Relaxed structures from a DFT study of a free-standing (101) film of 8 cation layers cut from polar orthorhombic (Pca21) HfO2; polar axis c, with 1 × (3 O replaced by 2 N) on each face per 36 Å² cell, faces named by its polarization as cut

They can include metastable forms, forms that only their symmetry keeps from distorting, and reference structures, such as a clean host or a free molecule. Many lattices were held, and may come from another functional. Learned potentials proposed many of the starting structures, and made any amorphous part.

A film (16 Hf, 4 N and 26 O atoms), relaxed in r2SCAN+rVV10:
46
Lattice="5.0147 0 0 0 7.2581 0 0 0 27.6" pbc="T T F"
O 2.152 2.241 7.042
O 4.767 2.364 7.02
N 0.143 5.92 7.314
Hf 0.929 0.6 7.461
Hf 0.912 4.007 7.491
O 2.703 4.397 8.289
Hf 3.422 2.281 8.592
N 2.432 0.232 8.825
O 4.885 0.823 9.119
Hf 3.855 5.942 9.063
O 0.008 3.85 9.289
O 2.33 2.499 10.286
Hf 1.38 0.538 10.657
O 2.605 5.443 10.844
O 0.085 6.09 10.793
Hf 1.149 3.963 11.088
O 0.2 2.051 11.493
O 2.748 0.51 12.135
Hf 3.691 5.872 12.547
O 2.48 3.552 12.791
O 0.01 4.31 12.805
Hf 3.882 2.017 12.989
O 4.907 0.068 13.374
O 2.388 5.828 14.088
Hf 1.363 3.929 14.509
O 2.564 1.598 14.679
O 0.016 2.365 14.685
Hf 1.214 0.064 14.899
O 0.258 5.438 15.413
O 2.709 3.806 16.003
Hf 3.696 1.913 16.422
O 2.726 7.06 16.576
O 0.279 0.582 16.68
Hf 3.832 5.296 16.857
O 4.874 3.432 17.266
N 2.648 1.888 18.275
Hf 1.469 7.229 18.311
N 2.283 5.158 18.436
O 4.796 5.929 18.606
Hf 1.171 3.39 18.812
O 0.373 1.335 19.429
Hf 3.44 5.247 20.026
Hf 3.567 1.857 20.053
O 4.767 3.696 20.203
O 2.836 7.195 20.363
O 2.379 3.478 20.58

A film (16 Hf, 4 N and 26 O atoms), relaxed in r2SCAN+rVV10:
46
Lattice="5.0147 0 0 0 7.2581 0 0 0 27.7" pbc="T T F"
O 4.894 2.453 7.008
O 0.335 5.992 7.229
O 2.268 2.233 7.385
Hf 1.068 4.072 7.537
Hf 0.94 0.683 7.562
O 2.889 4.595 8.155
Hf 3.687 2.542 8.776
O 2.296 0.003 8.984
N 4.796 0.772 9.15
N 0.149 4.042 9.315
Hf 3.984 5.96 9.274
O 2.371 2.5 10.32
Hf 1.332 0.642 10.732
O 2.795 5.341 10.905
O 0.226 6.13 11.013
Hf 1.195 4.015 11.172
O 0.205 2.127 11.586
O 2.776 0.495 12.173
Hf 3.731 5.876 12.677
O 2.518 3.552 12.907
O 0.057 4.339 12.922
Hf 3.88 2.007 13.095
O 4.907 0.098 13.508
O 2.4 5.84 14.194
Hf 1.372 3.931 14.604
O 2.564 1.597 14.776
O 0.009 2.386 14.794
Hf 1.223 0.061 15.024
O 0.267 5.443 15.525
O 2.713 3.809 16.112
Hf 3.701 1.922 16.527
O 2.734 7.066 16.688
O 0.288 0.596 16.796
Hf 3.838 5.295 16.968
O 4.877 3.437 17.381
N 2.656 1.895 18.386
Hf 1.477 7.236 18.428
N 2.29 5.163 18.547
O 4.803 5.936 18.716
Hf 1.179 3.395 18.924
O 0.383 1.341 19.548
Hf 3.447 5.253 20.136
Hf 3.575 1.864 20.164
O 4.775 3.703 20.314
O 2.84 7.201 20.468
O 2.386 3.484 20.692

A film (16 Hf, 4 N and 26 O atoms), relaxed in r2SCAN+rVV10:
46
Lattice="5.0147 0 0 0 7.2581 0 0 0 27.4" pbc="T T F"
O 4.669 2.02 6.992
O 2.082 2.067 7.027
N 0.098 5.656 7.264
Hf 0.854 0.363 7.399
Hf 0.858 3.706 7.472
O 2.646 7.21 8.273
Hf 3.379 2.037 8.618
N 2.357 3.98 8.837
Hf 3.693 5.576 8.909
O 0.111 0.706 9.181
O 4.82 3.548 9.17
O 2.742 1.587 10.535
O 4.954 5.765 10.516
O 2.448 5.861 10.727
Hf 1.209 4.031 10.766
Hf 1.148 0.325 10.982
O 0.38 2.24 11.471
O 2.8 3.731 12.21
Hf 3.696 5.66 12.396
O 2.479 0.186 12.628
Hf 3.674 1.916 12.585
O 0.469 4.698 12.614
O 4.962 0.109 12.771
O 4.639 2.693 14.229
O 2.726 5.511 14.21
O 2.267 1.921 14.304
Hf 1.327 3.825 14.349
Hf 1.386 7.2 14.431
O 0.28 5.581 15.078
O 0.325 0.848 16.046
Hf 3.572 2.093 16.062
O 2.71 7.235 16.073
N 2.299 3.795 16.181
Hf 3.671 5.329 16.304
O 4.745 3.603 16.908
Hf 1.306 0.184 17.674
N 2.752 1.794 17.991
O 4.68 6.181 17.99
Hf 1.37 3.497 18.202
O 2.22 5.571 18.164
O 0.469 1.601 18.863
Hf 3.655 5.496 19.607
Hf 3.742 2.012 19.704
O 4.978 3.996 19.692
O 2.557 3.697 19.967
O 3.489 0.094 20.408

A film (16 Hf, 4 N and 26 O atoms), relaxed in r2SCAN+rVV10:
46
Lattice="5.0147 0 0 0 7.2581 0 0 0 27.6" pbc="T T F"
O 4.83 2.356 6.983
O 2.238 2.213 7.184
N 0.195 5.986 7.293
Hf 0.931 0.657 7.49
Hf 0.967 4.052 7.466
O 2.754 4.48 8.23
Hf 3.566 2.492 8.661
O 2.372 0.124 8.911
O 4.849 0.815 9.135
Hf 3.992 5.894 9.093
N 0.05 3.945 9.263
O 2.355 2.448 10.276
Hf 1.391 0.559 10.732
O 2.672 5.405 10.855
O 0.135 6.14 10.868
Hf 1.177 3.968 11.063
O 0.232 2.041 11.531
O 2.776 0.489 12.16
Hf 3.721 5.833 12.577
O 2.547 3.54 12.824
O 0.072 4.307 12.815
Hf 3.912 1.996 13.039
O 4.928 0.051 13.419
O 2.419 5.815 14.121
Hf 1.403 3.916 14.521
O 2.589 1.575 14.71
O 0.041 2.363 14.722
Hf 1.238 0.038 14.939
O 0.287 5.414 15.445
O 2.734 3.788 16.032
Hf 3.719 1.897 16.459
O 2.75 7.041 16.614
O 0.303 0.566 16.716
Hf 3.859 5.274 16.89
O 4.892 3.413 17.311
N 2.671 1.871 18.312
Hf 1.494 7.21 18.349
N 2.309 5.138 18.471
O 4.823 5.91 18.641
Hf 1.195 3.373 18.851
O 0.398 1.317 19.469
Hf 3.592 1.84 20.089
Hf 3.466 5.229 20.061
O 4.793 3.678 20.244
O 2.859 7.177 20.395
O 2.404 3.461 20.617
